Relaxed structures from a DFT study of the Si-terminated fluorite CoSi2(111) / 11.4 Cl atoms per nm² / Si-terminated fluorite CoSi2(111) junction

They can include metastable forms and reference structures, such as a clean host or a free molecule. Learned potentials proposed many of the starting structures, and made any amorphous part.

The stack (Cl7Co40Si80), relaxed in r2SCAN under constraints:
127
Lattice="6.5102 0 0 -3.2551 9.3966 0 0 0 43" pbc="T T F"
Si 2.17 0 6.5
Si 5.425 1.879 6.5
Si 2.17 3.759 6.5
Si -1.085 5.638 6.5
Si 2.17 7.517 6.5
Co 0 0 7.267
Co 3.255 1.879 7.267
Co 0 3.759 7.267
Co 3.255 5.638 7.267
Co 0 7.517 7.267
Si 4.34 0 8.034
Si 1.085 1.879 8.034
Si 4.34 3.759 8.034
Si 1.085 5.638 8.034
Si -2.17 7.517 8.034
Si 0 0 9.569
Si 3.255 1.879 9.569
Si 0 3.759 9.569
Si 3.255 5.638 9.569
Si 0 7.517 9.569
Co 4.34 0 10.336
Co 1.085 1.879 10.336
Co 4.34 3.759 10.336
Co 1.085 5.638 10.336
Co -2.17 7.517 10.336
Si 2.17 0 11.103
Si 5.425 1.879 11.103
Si 2.17 3.759 11.103
Si -1.085 5.638 11.103
Si 2.17 7.517 11.103
Si 4.348 0.015 12.643
Si 1.093 1.876 12.639
Si 4.342 3.776 12.647
Si 1.08 5.641 12.637
Si -2.177 7.512 12.649
Co 5.437 1.904 13.396
Co 2.157 3.762 13.395
Co -1.072 5.646 13.432
Co 2.151 7.522 13.399
Co -1.075 9.386 13.401
Si -0.001 0.01 14.137
Si 3.264 1.882 14.135
Si 3.249 5.642 14.138
Si 0 3.772 14.203
Si 0 7.519 14.209
Si 5.45 1.902 15.676
Si 2.17 3.728 15.661
Si -1.056 5.639 15.723
Si 2.157 7.538 15.672
Si -1.057 9.362 15.678
Co 0.01 0.011 16.422
Co 3.262 1.875 16.42
Co 3.27 5.642 16.414
Co 0.01 3.783 16.562
Co -0.006 7.551 16.585
Si 4.264 3.766 17.032
Si 4.387 0.09 17.06
Si 1.141 1.798 17.105
Si 1.171 5.645 17.05
Si -2.252 7.546 17.054
Cl 0.466 3.02 18.768
Cl 0.477 6.702 18.791
Cl 3.348 0.013 21.247
Cl 3.692 7.244 21.245
Cl 3.282 3.694 21.281
Cl 0.015 1.129 21.603
Cl -0.062 4.863 21.677
Si 3.559 0.125 23.314
Si 3.551 3.837 23.341
Si 3.785 7.544 23.301
Si 0.595 2.02 23.423
Si 0.526 5.82 23.481
Co 5.873 0.124 23.789
Co -0.649 3.878 23.843
Co 2.623 5.732 24.301
Co -0.607 7.635 24.288
Co 2.598 1.976 24.353
Si 4.805 2.006 24.493
Si -1.708 5.723 24.635
Si 1.599 7.719 24.557
Si 1.408 0.076 24.772
Si 1.426 3.895 24.82
Si 5.52 0.134 26.151
Si -1.008 3.849 26.18
Si 2.1 5.741 26.446
Si -1.16 7.635 26.428
Si 2.083 1.991 26.487
Co 4.316 1.982 26.777
Co 1.047 7.693 26.844
Co 4.296 5.691 26.897
Co 1.049 0.101 27.075
Co 1.045 3.88 27.091
Si 3.27 0.13 27.8
Si -0.088 1.987 27.783
Si 3.271 3.84 27.806
Si -0.048 5.775 27.793
Si 3.202 7.613 27.791
Si 1.071 0.109 29.312
Si 4.326 1.989 29.312
Si 1.071 3.868 29.312
Si 4.326 5.747 29.312
Si 1.071 7.627 29.312
Co 3.241 0.109 30.079
Co -0.014 1.989 30.079
Co 3.241 3.868 30.079
Co -0.014 5.747 30.079
Co 3.241 7.627 30.079
Si 5.411 0.109 30.846
Si 2.156 1.989 30.846
Si -1.099 3.868 30.846
Si 2.156 5.747 30.846
Si -1.099 7.627 30.846
Si 3.241 0.109 32.381
Si -0.014 1.989 32.381
Si 3.241 3.868 32.381
Si -0.014 5.747 32.381
Si 3.241 7.627 32.381
Co 5.411 0.109 33.148
Co 2.156 1.989 33.148
Co -1.099 3.868 33.148
Co 2.156 5.747 33.148
Co -1.099 7.627 33.148
Si 1.071 0.109 33.915
Si 4.326 1.989 33.915
Si 1.071 3.868 33.915
Si 4.326 5.747 33.915
Si 1.071 7.627 33.915

The stack (Cl7Co40Si80), relaxed in r2SCAN under constraints:
127
Lattice="6.5102 0 0 -3.2551 9.3966 0 0 0 43" pbc="T T F"
Si 2.17 0 6.5
Si 5.425 1.879 6.5
Si 2.17 3.759 6.5
Si -1.085 5.638 6.5
Si 2.17 7.517 6.5
Co 0 0 7.267
Co 3.255 1.879 7.267
Co 0 3.759 7.267
Co 3.255 5.638 7.267
Co 0 7.517 7.267
Si 4.34 0 8.034
Si 1.085 1.879 8.034
Si 4.34 3.759 8.034
Si 1.085 5.638 8.034
Si -2.17 7.517 8.034
Si 0 0 9.569
Si 3.255 1.879 9.569
Si 0 3.759 9.569
Si 3.255 5.638 9.569
Si 0 7.517 9.569
Co 4.34 0 10.336
Co 1.085 1.879 10.336
Co 4.34 3.759 10.336
Co 1.085 5.638 10.336
Co -2.17 7.517 10.336
Si 2.17 0 11.103
Si 5.425 1.879 11.103
Si 2.17 3.759 11.103
Si -1.085 5.638 11.103
Si 2.17 7.517 11.103
Si 1.068 1.915 12.611
Si 4.294 3.77 12.617
Si 1.11 5.636 12.589
Si -2.216 7.506 12.615
Si 1.067 9.371 12.608
Co -1.087 5.636 13.343
Co 2.115 0.013 13.447
Co 5.37 1.873 13.452
Co 2.157 3.827 13.585
Co 2.156 7.454 13.562
Si 3.216 1.9 13.997
Si -0.043 3.77 13.968
Si -0.044 7.507 13.952
Si 3.215 9.39 13.995
Si 3.392 5.635 14.245
Si 2.891 0.043 15.685
Si -0.383 1.869 15.727
Si -0.596 5.625 15.654
Si 2.83 7.517 15.816
Si 2.847 3.798 15.894
Co 0.652 7.487 16.048
Co 0.733 -0.001 16.074
Co 3.977 1.894 16.074
Co 0.659 3.786 16.058
Co 3.861 5.662 16.6
Si -1.409 7.608 16.944
Si 5.039 0.003 17.018
Si 1.784 1.874 17.029
Si 5.089 3.688 17.11
Si 1.577 5.638 17.117
Cl -1.997 6.826 18.792
Cl 1.722 1.817 19.087
Cl 1.675 9.299 19.074
Cl 5.011 3.511 19.161
Cl 1.363 5.598 19.167
Cl -1.209 6.407 22.256
Cl 2.591 9.301 22.679
Si -1.263 6.398 24.339
Si 2.082 0.77 24.449
Si 5.231 2.716 24.435
Si 2.007 4.539 24.447
Si 1.95 8.206 24.419
Co -0.156 0.784 24.889
Co 3.097 2.648 25.044
Co -0.164 4.514 25.096
Co 3.063 6.408 25.12
Co -0.171 8.291 25.104
Si 4.204 0.773 25.794
Si 0.917 2.626 25.768
Si 4.173 4.548 25.795
Si 0.876 6.383 25.798
Si -2.353 8.29 25.753
Si -0.162 0.778 27.26
Si 3.093 2.652 27.336
Si -0.178 4.53 27.366
Si 3.08 6.418 27.377
Si -0.168 8.297 27.366
Co 4.195 0.782 28.073
Co 0.917 2.637 28.064
Co 4.166 4.537 28.093
Co 0.904 6.417 28.093
Co -2.349 8.311 28.059
Si 2.015 0.776 28.833
Si 5.263 2.655 28.839
Si 1.991 4.526 28.837
Si 2.002 8.299 28.847
Si -1.268 6.428 28.851
Si 4.169 0.78 30.381
Si 0.914 2.66 30.381
Si 4.169 4.539 30.381
Si 0.914 6.418 30.381
Si -2.341 8.298 30.381
Co 1.999 0.78 31.148
Co 5.254 2.66 31.148
Co 1.999 4.539 31.148
Co -1.256 6.418 31.148
Co 1.999 8.298 31.148
Si -0.171 0.78 31.915
Si 3.084 2.66 31.915
Si -0.171 4.539 31.915
Si 3.084 6.418 31.915
Si -0.171 8.298 31.915
Si 1.999 0.78 33.45
Si 5.254 2.66 33.45
Si 1.999 4.539 33.45
Si -1.256 6.418 33.45
Si 1.999 8.298 33.45
Co -0.171 0.78 34.217
Co 3.084 2.66 34.217
Co -0.171 4.539 34.217
Co 3.084 6.418 34.217
Co -0.171 8.298 34.217
Si 4.169 0.78 34.984
Si 0.914 2.66 34.984
Si 4.169 4.539 34.984
Si 0.914 6.418 34.984
Si -2.341 8.298 34.984

The stack (Cl7Co40Si80), relaxed in r2SCAN under constraints:
127
Lattice="6.5102 0 0 -3.2551 9.3966 0 0 0 43" pbc="T T F"
Si 2.17 0 6.5
Si 5.425 1.879 6.5
Si 2.17 3.759 6.5
Si -1.085 5.638 6.5
Si 2.17 7.517 6.5
Co 0 0 7.267
Co 3.255 1.879 7.267
Co 0 3.759 7.267
Co 3.255 5.638 7.267
Co 0 7.517 7.267
Si 4.34 0 8.034
Si 1.085 1.879 8.034
Si 4.34 3.759 8.034
Si 1.085 5.638 8.034
Si -2.17 7.517 8.034
Si 0 0 9.569
Si 3.255 1.879 9.569
Si 0 3.759 9.569
Si 3.255 5.638 9.569
Si 0 7.517 9.569
Co 4.34 0 10.336
Co 1.085 1.879 10.336
Co 4.34 3.759 10.336
Co 1.085 5.638 10.336
Co -2.17 7.517 10.336
Si 2.17 0 11.103
Si 5.425 1.879 11.103
Si 2.17 3.759 11.103
Si -1.085 5.638 11.103
Si 2.17 7.517 11.103
Si 4.302 0.016 12.624
Si 1.055 1.855 12.621
Si 4.373 3.79 12.609
Si 1.013 5.641 12.631
Si -2.139 7.5 12.614
Co 2.147 3.749 13.324
Co 2.15 7.528 13.337
Co 5.399 1.938 13.515
Co -1.091 5.647 13.64
Co -1.106 9.332 13.573
Si 3.186 5.639 13.926
Si 3.204 1.888 13.968
Si 3.196 9.392 13.983
Si 0.095 3.781 14.233
Si 0.114 7.495 14.264
Si 2.53 3.734 15.593
Si 2.516 7.55 15.64
Si -0.603 1.905 15.775
Si -0.599 5.625 15.923
Si -0.549 9.306 15.858
Co 3.728 1.896 16.111
Co 3.706 5.652 16.057
Co -2.754 9.389 16.119
Co 0.453 3.751 16.57
Co 0.472 7.505 16.622
Si 1.63 1.807 16.929
Si 1.703 5.607 16.988
Si 4.896 0.083 17.106
Si 4.655 3.793 17.069
Si -1.843 7.505 17.1
Cl 1.039 2.76 18.731
Cl 1.143 6.497 18.811
Cl 4.379 3.936 19.131
Cl 4.817 0.378 19.163
Cl -2.037 7.626 19.165
Cl 2.588 1.86 21.629
Cl 0.634 4.675 21.633
Si 1.28 1.884 23.341
Si 1.381 5.838 23.3
Si -1.909 7.603 23.345
Si 4.55 3.905 23.413
Si 1.408 9.394 23.351
Co 3.528 1.952 23.841
Co 0.241 3.819 23.815
Co 0.262 0.073 24.017
Co 3.501 5.732 23.974
Co 0.26 7.612 24
Si 2.434 0.08 24.738
Si 5.644 1.96 24.695
Si 2.389 3.839 24.693
Si -0.809 5.739 24.723
Si 2.448 7.616 24.788
Si 3.505 1.971 26.195
Si 0.246 3.845 26.188
Si 0.264 0.088 26.292
Si 3.515 5.72 26.264
Si 0.267 7.606 26.284
Co 2.437 0.107 27.016
Co 5.668 1.987 26.979
Co 2.41 3.833 26.973
Co -0.818 5.712 27.005
Co 2.437 7.595 27.048
Si 4.605 0.099 27.765
Si 1.327 1.975 27.763
Si 4.58 3.848 27.758
Si 1.345 5.709 27.769
Si -1.891 7.602 27.767
Si 2.431 0.089 29.305
Si 5.686 1.968 29.305
Si 2.431 3.848 29.305
Si -0.824 5.727 29.305
Si 2.431 7.606 29.305
Co 4.601 0.089 30.072
Co 1.346 1.968 30.072
Co 4.601 3.848 30.072
Co 1.346 5.727 30.072
Co -1.909 7.606 30.072
Si 0.261 0.089 30.839
Si 3.516 1.968 30.839
Si 0.261 3.848 30.839
Si 3.516 5.727 30.839
Si 0.261 7.606 30.839
Si 4.601 0.089 32.374
Si 1.346 1.968 32.374
Si 4.601 3.848 32.374
Si 1.346 5.727 32.374
Si -1.909 7.606 32.374
Co 0.261 0.089 33.141
Co 3.516 1.968 33.141
Co 0.261 3.848 33.141
Co 3.516 5.727 33.141
Co 0.261 7.606 33.141
Si 2.431 0.089 33.908
Si 5.686 1.968 33.908
Si 2.431 3.848 33.908
Si -0.824 5.727 33.908
Si 2.431 7.606 33.908

The stack (Cl7Co40Si80), relaxed in r2SCAN under constraints:
127
Lattice="6.5102 0 0 -3.2551 9.3966 0 0 0 43" pbc="T T F"
Si 2.17 0 6.5
Si 5.425 1.879 6.5
Si 2.17 3.759 6.5
Si -1.085 5.638 6.5
Si 2.17 7.517 6.5
Co 0 0 7.267
Co 3.255 1.879 7.267
Co 0 3.759 7.267
Co 3.255 5.638 7.267
Co 0 7.517 7.267
Si 4.34 0 8.034
Si 1.085 1.879 8.034
Si 4.34 3.759 8.034
Si 1.085 5.638 8.034
Si -2.17 7.517 8.034
Si 0 0 9.569
Si 3.255 1.879 9.569
Si 0 3.759 9.569
Si 3.255 5.638 9.569
Si 0 7.517 9.569
Co 4.34 0 10.336
Co 1.085 1.879 10.336
Co 4.34 3.759 10.336
Co 1.085 5.638 10.336
Co -2.17 7.517 10.336
Si 2.17 0 11.103
Si 5.425 1.879 11.103
Si 2.17 3.759 11.103
Si -1.085 5.638 11.103
Si 2.17 7.517 11.103
Si 1.068 1.913 12.611
Si 4.294 3.769 12.617
Si 1.111 5.634 12.589
Si -2.216 7.505 12.615
Si 1.068 9.369 12.608
Co -1.087 5.635 13.343
Co 2.116 0.011 13.446
Co 5.37 1.871 13.452
Co 2.157 3.826 13.587
Co 2.157 7.451 13.563
Si 3.217 1.899 13.998
Si -0.042 3.768 13.968
Si -0.043 7.505 13.953
Si 3.216 9.388 13.996
Si 3.394 5.633 14.246
Si 2.89 0.039 15.684
Si -0.382 1.866 15.726
Si -0.596 5.622 15.653
Si 2.831 7.513 15.817
Si 2.847 3.794 15.895
Co 0.653 7.484 16.048
Co 3.977 1.891 16.075
Co 0.659 3.783 16.06
Co -2.522 9.393 16.076
Co 3.862 5.658 16.602
Si -1.408 7.605 16.943
Si 5.038 0 17.015
Si 1.784 1.87 17.031
Si 5.089 3.684 17.11
Si 1.577 5.635 17.115
Cl -1.99 6.827 18.799
Cl 1.721 1.808 19.091
Cl 1.672 9.294 19.073
Cl 5.01 3.504 19.164
Cl 1.372 5.588 19.172
Cl -1.851 6.863 22.447
Cl 5.994 0.304 22.451
Si 0.205 1.442 24.138
Si 3.425 3.207 24.191
Si 0.23 4.998 24.196
Si 3.359 6.884 24.171
Si 0.12 8.906 24.252
Co 2.322 8.822 24.646
Co -0.906 6.952 24.68
Co 2.325 1.335 24.817
Co -0.915 3.215 24.845
Co 2.341 5.075 24.856
Si 1.213 6.961 25.532
Si -2.042 8.838 25.531
Si 4.526 1.34 25.563
Si 1.272 3.219 25.63
Si 4.512 5.081 25.578
Si -0.927 6.968 27.035
Si 2.325 8.841 27.025
Si 2.338 1.319 27.107
Si -0.909 3.205 27.127
Si 2.343 5.085 27.133
Co 4.516 1.309 27.846
Co 1.236 6.983 27.817
Co -2.023 8.828 27.813
Co 1.261 3.194 27.89
Co 4.516 5.103 27.857
Si 0.168 1.307 28.611
Si 3.443 3.2 28.61
Si 0.173 5.095 28.607
Si 3.404 6.97 28.605
Si 0.147 8.843 28.6
Si 4.509 1.32 30.148
Si 1.254 3.199 30.148
Si 4.509 5.078 30.148
Si 1.254 6.958 30.148
Si -2.001 8.837 30.148
Co 0.169 1.32 30.915
Co 3.424 3.199 30.915
Co 0.169 5.078 30.915
Co 3.424 6.958 30.915
Co 0.169 8.837 30.915
Si 2.339 1.32 31.682
Si -0.916 3.199 31.682
Si 2.339 5.078 31.682
Si -0.916 6.958 31.682
Si 2.339 8.837 31.682
Si 0.169 1.32 33.217
Si 3.424 3.199 33.217
Si 0.169 5.078 33.217
Si 3.424 6.958 33.217
Si 0.169 8.837 33.217
Co 2.339 1.32 33.984
Co -0.916 3.199 33.984
Co 2.339 5.078 33.984
Co -0.916 6.958 33.984
Co 2.339 8.837 33.984
Si 4.509 1.32 34.751
Si 1.254 3.199 34.751
Si 4.509 5.078 34.751
Si 1.254 6.958 34.751
Si -2.001 8.837 34.751

The stack (Cl7Co40Si80), relaxed in r2SCAN under constraints:
127
Lattice="6.5102 0 0 -3.2551 9.3966 0 0 0 43" pbc="T T F"
Si 2.17 0 6.5
Si 5.425 1.879 6.5
Si 2.17 3.759 6.5
Si -1.085 5.638 6.5
Si 2.17 7.517 6.5
Co 0 0 7.267
Co 3.255 1.879 7.267
Co 0 3.759 7.267
Co 3.255 5.638 7.267
Co 0 7.517 7.267
Si 4.34 0 8.034
Si 1.085 1.879 8.034
Si 4.34 3.759 8.034
Si 1.085 5.638 8.034
Si -2.17 7.517 8.034
Si 0 0 9.569
Si 3.255 1.879 9.569
Si 0 3.759 9.569
Si 3.255 5.638 9.569
Si 0 7.517 9.569
Co 4.34 0 10.336
Co 1.085 1.879 10.336
Co 4.34 3.759 10.336
Co 1.085 5.638 10.336
Co -2.17 7.517 10.336
Si 2.17 0 11.103
Si 5.425 1.879 11.103
Si 2.17 3.759 11.103
Si -1.085 5.638 11.103
Si 2.17 7.517 11.103
Si 1.077 1.874 12.637
Si 4.35 3.748 12.644
Si 1.089 5.654 12.646
Si -2.178 7.529 12.635
Si 4.326 0 12.653
Co 2.147 0.006 13.418
Co 5.43 1.861 13.414
Co 2.171 3.755 13.382
Co -1.087 5.647 13.393
Co 2.173 7.536 13.434
Si 3.253 1.877 14.14
Si -0.001 3.757 14.117
Si 3.259 5.645 14.109
Si -0.012 7.527 14.128
Si 3.251 9.393 14.229
Si 2.142 0.006 15.709
Si 5.439 1.873 15.701
Si 2.181 3.774 15.653
Si -1.09 5.643 15.692
Si 2.202 7.541 15.748
Co 3.253 1.889 16.426
Co 0.007 3.762 16.392
Co 3.248 5.623 16.372
Co 0.006 7.525 16.391
Co -3.253 9.394 16.598
Si 4.269 0.003 17.023
Si 4.351 3.753 17.024
Si 1.074 5.625 17.019
Si 1.129 1.977 17.077
Si -2.138 7.446 17.158
Cl 0.445 0.922 18.806
Cl -2.173 7.072 19.213
Cl -0.524 2.675 22.019
Cl 2.418 4.811 22.018
Cl 2.33 8.507 22.051
Cl -0.904 5.981 22.341
Cl 2.256 0.303 22.414
Si -0.425 2.958 24.07
Si 2.604 4.934 24.078
Si 2.594 8.647 24.105
Si 2.827 1.233 24.231
Si -0.355 6.83 24.179
Co -1.592 4.934 24.556
Co -1.605 8.689 24.599
Co 4.922 1.144 25.068
Co 1.693 3.047 25.055
Co 1.645 6.785 25.121
Si 3.851 6.816 25.249
Si 3.897 3.129 25.318
Si 0.592 1.135 25.393
Si 0.453 4.887 25.533
Si 0.466 8.704 25.579
Si 4.562 4.943 26.913
Si -1.965 8.656 26.939
Si 4.396 1.152 27.209
Si 1.135 3.045 27.191
Si 1.124 6.799 27.25
Co 3.358 6.791 27.534
Co 3.344 3.105 27.605
Co 0.082 1.1 27.656
Co 0.089 4.908 27.838
Co 0.085 8.687 27.853
Si -1.048 6.795 28.546
Si 2.247 1.185 28.555
Si -1.013 3.023 28.553
Si 2.311 4.938 28.563
Si 2.311 8.648 28.569
Si 0.109 1.156 30.075
Si 3.364 3.035 30.075
Si 0.109 4.915 30.075
Si 3.364 6.794 30.075
Si 0.109 8.673 30.075
Co 2.279 1.156 30.842
Co -0.976 3.035 30.842
Co 2.279 4.915 30.842
Co -0.976 6.794 30.842
Co 2.279 8.673 30.842
Si 4.449 1.156 31.609
Si 1.194 3.035 31.609
Si 4.449 4.915 31.609
Si 1.194 6.794 31.609
Si -2.061 8.673 31.609
Si 2.279 1.156 33.144
Si -0.976 3.035 33.144
Si 2.279 4.915 33.144
Si -0.976 6.794 33.144
Si 2.279 8.673 33.144
Co 4.449 1.156 33.911
Co 1.194 3.035 33.911
Co 4.449 4.915 33.911
Co 1.194 6.794 33.911
Co -2.061 8.673 33.911
Si 0.109 1.156 34.678
Si 3.364 3.035 34.678
Si 0.109 4.915 34.678
Si 3.364 6.794 34.678
Si 0.109 8.673 34.678

The stack (Cl7Co40Si80), relaxed in r2SCAN under constraints:
127
Lattice="6.5102 0 0 -3.2551 9.3966 0 0 0 43" pbc="T T F"
Si 2.17 0 6.5
Si 5.425 1.879 6.5
Si 2.17 3.759 6.5
Si -1.085 5.638 6.5
Si 2.17 7.517 6.5
Co 0 0 7.267
Co 3.255 1.879 7.267
Co 0 3.759 7.267
Co 3.255 5.638 7.267
Co 0 7.517 7.267
Si 4.34 0 8.034
Si 1.085 1.879 8.034
Si 4.34 3.759 8.034
Si 1.085 5.638 8.034
Si -2.17 7.517 8.034
Si 0 0 9.569
Si 3.255 1.879 9.569
Si 0 3.759 9.569
Si 3.255 5.638 9.569
Si 0 7.517 9.569
Co 4.34 0 10.336
Co 1.085 1.879 10.336
Co 4.34 3.759 10.336
Co 1.085 5.638 10.336
Co -2.17 7.517 10.336
Si 2.17 0 11.103
Si 5.425 1.879 11.103
Si 2.17 3.759 11.103
Si -1.085 5.638 11.103
Si 2.17 7.517 11.103
Si 4.32 0.007 12.647
Si 1.082 1.874 12.643
Si 4.35 3.765 12.642
Si 1.082 5.656 12.644
Si -2.19 7.523 12.647
Co 5.428 1.875 13.405
Co 2.166 3.766 13.364
Co -1.081 5.656 13.405
Co 2.15 7.539 13.425
Co -1.105 9.389 13.425
Si 3.249 1.887 14.13
Si 0.002 3.766 14.148
Si 3.249 5.645 14.13
Si 6.496 0.006 14.206
Si -0.014 7.525 14.205
Si 2.164 3.766 15.634
Si 2.113 0.004 15.703
Si 5.424 1.894 15.686
Si -1.086 5.639 15.688
Si 2.112 7.529 15.703
Co 3.239 1.895 16.407
Co -0.024 3.766 16.449
Co 3.239 5.639 16.407
Co 0.009 0.004 16.55
Co 0.009 7.531 16.55
Si 4.292 0.078 17.036
Si -2.218 7.459 17.036
Si 1.132 1.97 17.07
Si 4.314 3.769 17.079
Si 1.131 5.567 17.068
Cl -0.947 7.559 18.775
Cl 2.308 9.395 18.772
Cl 2.187 4.327 21.292
Cl 5.153 2.356 21.422
Cl 1.927 0.727 21.515
Cl -0.781 5.776 21.756
Cl 2.411 7.664 21.861
Si 2.013 4.591 23.344
Si 5.161 2.712 23.462
Si 1.932 0.946 23.582
Si -1.301 6.735 23.566
Si 1.892 8.591 23.7
Co -0.232 4.722 23.935
Co 2.978 6.601 24.023
Co 3.05 2.861 24.447
Co -0.224 0.976 24.518
Co -0.245 8.481 24.451
Si 0.835 2.901 24.709
Si 4.117 4.769 24.671
Si 4.075 0.987 24.929
Si 0.82 6.507 24.885
Si -2.467 8.423 24.974
Si -0.397 4.442 26.295
Si 2.848 6.282 26.357
Si 2.762 2.434 26.587
Si -0.471 8.05 26.617
Si 6.021 0.535 26.652
Co 0.561 2.48 27.03
Co 3.904 4.334 26.956
Co 3.837 0.551 27.194
Co 0.689 6.201 27.168
Co -2.625 8.069 27.244
Si 1.728 4.333 27.94
Si -1.521 6.159 27.939
Si 1.679 0.607 27.988
Si 4.953 2.495 27.966
Si 1.716 8.077 27.989
Si 3.88 0.591 29.48
Si 0.625 2.471 29.48
Si 3.88 4.35 29.48
Si 0.625 6.229 29.48
Si -2.63 8.109 29.48
Co 1.71 0.591 30.248
Co 4.965 2.471 30.248
Co 1.71 4.35 30.248
Co -1.545 6.229 30.248
Co 1.71 8.109 30.248
Si 6.05 0.591 31.015
Si 2.795 2.471 31.015
Si -0.46 4.35 31.015
Si 2.795 6.229 31.015
Si -0.46 8.109 31.015
Si 1.71 0.591 32.549
Si 4.965 2.471 32.549
Si 1.71 4.35 32.549
Si -1.545 6.229 32.549
Si 1.71 8.109 32.549
Co 6.05 0.591 33.317
Co 2.795 2.471 33.317
Co -0.46 4.35 33.317
Co 2.795 6.229 33.317
Co -0.46 8.109 33.317
Si 3.88 0.591 34.084
Si 0.625 2.471 34.084
Si 3.88 4.35 34.084
Si 0.625 6.229 34.084
Si -2.63 8.109 34.084

The stack (Cl7Co40Si80), relaxed in r2SCAN under constraints:
127
Lattice="6.5102 0 0 -3.2551 9.3966 0 0 0 43" pbc="T T F"
Si 2.17 0 6.5
Si 5.425 1.879 6.5
Si 2.17 3.759 6.5
Si -1.085 5.638 6.5
Si 2.17 7.517 6.5
Co 0 0 7.267
Co 3.255 1.879 7.267
Co 0 3.759 7.267
Co 3.255 5.638 7.267
Co 0 7.517 7.267
Si 4.34 0 8.034
Si 1.085 1.879 8.034
Si 4.34 3.759 8.034
Si 1.085 5.638 8.034
Si -2.17 7.517 8.034
Si 0 0 9.569
Si 3.255 1.879 9.569
Si 0 3.759 9.569
Si 3.255 5.638 9.569
Si 0 7.517 9.569
Co 4.34 0 10.336
Co 1.085 1.879 10.336
Co 4.34 3.759 10.336
Co 1.085 5.638 10.336
Co -2.17 7.517 10.336
Si 2.17 0 11.103
Si 5.425 1.879 11.103
Si 2.17 3.759 11.103
Si -1.085 5.638 11.103
Si 2.17 7.517 11.103
Si 1.075 1.898 12.646
Si 4.318 3.766 12.645
Si 1.07 5.628 12.647
Si -2.172 7.493 12.632
Si 1.096 9.393 12.64
Co 5.419 1.897 13.415
Co -1.099 5.621 13.43
Co 2.18 7.498 13.396
Co -1.092 9.389 13.357
Co 2.149 3.771 13.451
Si 6.507 0.003 14.108
Si 3.244 1.881 14.098
Si 0 7.51 14.106
Si -0.022 3.761 14.228
Si 3.247 5.629 14.217
Si 2.162 0.004 15.61
Si 5.399 1.91 15.72
Si -1.11 5.649 15.713
Si 2.188 7.543 15.665
Si 2.151 3.795 15.754
Co 6.496 0.012 16.388
Co 3.206 1.859 16.351
Co -0.005 7.539 16.372
Co -0.049 3.764 16.572
Co 3.25 5.652 16.563
Si 1.076 1.811 17.012
Si 1.048 5.724 17.033
Si 1.059 9.385 17.01
Si -2.119 7.627 17.06
Si 4.26 3.668 17.173
Cl 0.51 4.626 18.784
Cl 3.664 6.519 18.756
Cl 4.034 3.225 19.212
Cl 4.583 0.041 21.258
Cl 1.107 1.942 21.289
Cl -1.657 7.972 21.631
Cl 1.676 6.063 21.665
Si 1.01 1.429 23.318
Si 1.061 8.942 23.273
Si 0.958 5.062 23.42
Si -2.217 6.927 23.393
Si 4.284 3.277 23.452
Co -1.141 8.883 23.839
Co 2.102 6.996 23.861
Co 5.371 1.382 24.054
Co 2.106 3.264 24.073
Co -1.16 5.117 24.051
Si 3.172 1.336 24.65
Si 3.184 8.858 24.642
Si -0.06 7.016 24.695
Si -0.071 3.23 24.754
Si 3.166 5.125 24.752
Si 2.095 7.031 26.201
Si -1.156 8.9 26.177
Si 5.355 1.377 26.301
Si 2.089 3.263 26.326
Si -1.165 5.146 26.313
Co 3.189 8.892 26.944
Co 3.176 1.37 26.96
Co -0.077 3.262 27.02
Co 3.168 5.16 27.008
Co -0.072 7.038 26.969
Si 1.013 1.362 27.769
Si 4.251 3.26 27.762
Si 1.002 5.163 27.775
Si -2.24 7.037 27.761
Si 1.018 8.898 27.759
Si 3.172 1.383 29.296
Si -0.083 3.262 29.296
Si 3.172 5.141 29.296
Si -0.083 7.021 29.296
Si 3.172 8.9 29.296
Co 1.002 1.383 30.063
Co 4.257 3.262 30.063
Co 1.002 5.141 30.063
Co -2.253 7.021 30.063
Co 1.002 8.9 30.063
Si 5.342 1.383 30.831
Si 2.087 3.262 30.831
Si -1.168 5.141 30.831
Si 2.087 7.021 30.831
Si -1.168 8.9 30.831
Si 1.002 1.383 32.365
Si 4.257 3.262 32.365
Si 1.002 5.141 32.365
Si -2.253 7.021 32.365
Si 1.002 8.9 32.365
Co 5.342 1.383 33.132
Co 2.087 3.262 33.132
Co -1.168 5.141 33.132
Co 2.087 7.021 33.132
Co -1.168 8.9 33.132
Si 3.172 1.383 33.9
Si -0.083 3.262 33.9
Si 3.172 5.141 33.9
Si -0.083 7.021 33.9
Si 3.172 8.9 33.9
